Relaxed crystal structures

La2SnAs (Cmcm), relaxed in r2SCAN:
{"group": "Cmcm", "cell": {"a": 4.598, "b": 24.648, "c": 4.411}, "sites": [["La", "4c", 0, 0.0689, 0.25], ["La", "4c", 0, 0.3109, 0.25], ["Sn", "4c", 0, 0.4579, 0.25], ["As", "4c", 0, 0.1891, 0.25]]}
